Relaxed crystal structures

BaMgSb2 (Pnma), relaxed in r2SCAN+rVV10:
{"group": "Pnma", "cell": {"a": 24.695, "b": 4.543, "c": 4.622}, "sites": [["Ba", "4c", 0.1116, 0.25, 0.7178], ["Mg", "4c", 0.2504, 0.25, 0.2162], ["Sb", "4c", 0.0017, 0.25, 0.2056], ["Sb", "4c", 0.3204, 0.25, 0.7162]]}

YMgSiH (Pnma), relaxed in r2SCAN+rVV10:
{"group": "Pnma", "cell": {"a": 7.479, "b": 4.089, "c": 8.609}, "sites": [["Y", "4c", 0.0225, 0.25, 0.6649], ["Mg", "4c", 0.1487, 0.25, 0.0602], ["Si", "4c", 0.2889, 0.25, 0.3691], ["H", "4c", 0.4221, 0.25, 0.068]]}

YMgCH (Pnma), relaxed in r2SCAN+rVV10:
{"group": "Pnma", "cell": {"a": 6.799, "b": 3.474, "c": 8.813}, "sites": [["Y", "4c", -0.0108, 0.25, 0.6858], ["Mg", "4c", 0.1494, 0.25, 0.0186], ["C", "4c", 0.3453, 0.25, 0.3549], ["H", "4c", 0.423, 0.25, 0.0528]]}

BaMgP2 (Pnma), relaxed in r2SCAN+rVV10:
{"group": "Pnma", "cell": {"a": 9.516, "b": 4.47, "c": 9.734}, "sites": [["Ba", "4c", 0.8888, 0.25, 0.3094], ["Mg", "4c", 0.892, 0.25, 0.9259], ["P", "4c", 0.1598, 0.25, 0.9471], ["P", "4c", 0.3563, 0.25, 0.8274]]}

ScMgPS (Pnma), relaxed in r2SCAN+rVV10:
{"group": "Pnma", "cell": {"a": 12.404, "b": 3.733, "c": 6.427}, "sites": [["Sc", "4c", 0.1182, 0.25, 0.0809], ["Mg", "4c", 0.8834, 0.25, 0.4133], ["P", "4c", 0.9974, 0.25, 0.7538], ["S", "4c", 0.2503, 0.25, 0.417]]}

ScMgAsTe (Pnma), relaxed in r2SCAN+rVV10:
{"group": "Pnma", "cell": {"a": 13.215, "b": 4.021, "c": 6.971}, "sites": [["Sc", "4c", 0.1109, 0.25, 0.0793], ["Mg", "4c", 0.8955, 0.25, 0.4108], ["As", "4c", 0.9964, 0.25, 0.7565], ["Te", "4c", 0.2481, 0.25, 0.4179]]}

YMgPTe (Pnma), relaxed in r2SCAN+rVV10:
{"group": "Pnma", "cell": {"a": 13.665, "b": 4.087, "c": 7.047}, "sites": [["Y", "4c", 0.1086, 0.25, 0.0885], ["Mg", "4c", 0.9, 0.25, 0.4134], ["P", "4c", 1.0016, 0.25, 0.7461], ["Te", "4c", 0.2449, 0.25, 0.4302]]}

BaMgS2 (Pnma), relaxed in r2SCAN+rVV10:
{"group": "Pnma", "cell": {"a": 7.086, "b": 4.216, "c": 13.279}, "sites": [["Ba", "4c", 0.118, 0.25, 0.1388], ["Mg", "4c", 0.4068, 0.25, 0.8899], ["S", "4c", 0.133, 0.25, 0.7523], ["S", "4c", 0.2054, 0.25, 0.4739]]}

MgCN2 (Pnma), relaxed in r2SCAN+rVV10:
{"group": "Pnma", "cell": {"a": 10.781, "b": 3.247, "c": 4.774}, "sites": [["Mg", "4c", 0.1284, 0.25, 0.0716], ["C", "4c", 0.379, 0.25, 0.0736], ["N", "4c", 0.316, 0.25, 0.8594], ["N", "4c", 0.4356, 0.25, 0.295]]}

BaMgS2 (Pnma), relaxed in r2SCAN:
{"group": "Pnma", "cell": {"a": 7.122, "b": 4.229, "c": 13.355}, "sites": [["Ba", "4c", 0.1179, 0.25, 0.1393], ["Mg", "4c", 0.4065, 0.25, 0.8901], ["S", "4c", 0.1317, 0.25, 0.7516], ["S", "4c", 0.2052, 0.25, 0.4736]]}

BaMgO2 (Pnma), relaxed in r2SCAN:
{"group": "Pnma", "cell": {"a": 5.961, "b": 3.655, "c": 10.952}, "sites": [["Ba", "4c", 0.0942, 0.25, 0.1412], ["Mg", "4c", 0.4276, 0.25, 0.8943], ["O", "4c", 0.1532, 0.25, 0.7467], ["O", "4c", 0.1719, 0.25, 0.4603]]}

BaMgSe2 (Pnma), relaxed in r2SCAN+rVV10:
{"group": "Pnma", "cell": {"a": 7.406, "b": 4.363, "c": 13.893}, "sites": [["Ba", "4c", 0.1194, 0.25, 0.1394], ["Mg", "4c", 0.4072, 0.25, 0.8905], ["Se", "4c", 0.131, 0.25, 0.7528], ["Se", "4c", 0.211, 0.25, 0.4757]]}
